Relaxed crystal structures

Ni5O8 (R-3m), relaxed in r2SCAN:
{"group": "R-3m", "cell": {"a": 5.64, "c": 14.305}, "sites": [["Ni", "3a", 0, 0, 0], ["Ni", "3b", 0, 0, 0.5], ["Ni", "9d", 0.5, 0, 0.5], ["O", "6c", 0, 0, 0.233], ["O", "18h", 0.1542, 0.8458, 0.0967]]}

Ni3(O2)4 (R-3), relaxed in r2SCAN:
{"group": "R-3", "cell": {"a": 6.619, "c": 7.949}, "sites": [["Ni", "9d", 0.5, 0, 0.5], ["O", "6c", 0, 0, 0.0917], ["O", "18f", 0.0493, 0.4332, 0.026]]}

Ni3O4 (Cmmm), relaxed in r2SCAN:
{"group": "Cmmm", "cell": {"a": 5.92, "b": 8.118, "c": 2.843}, "sites": [["Ni", "2a", 0, 0, 0], ["Ni", "4f", 0.25, 0.25, 0.5], ["O", "4h", 0.2079, 0, 0.5], ["O", "4i", 0, 0.2289, 0]]}
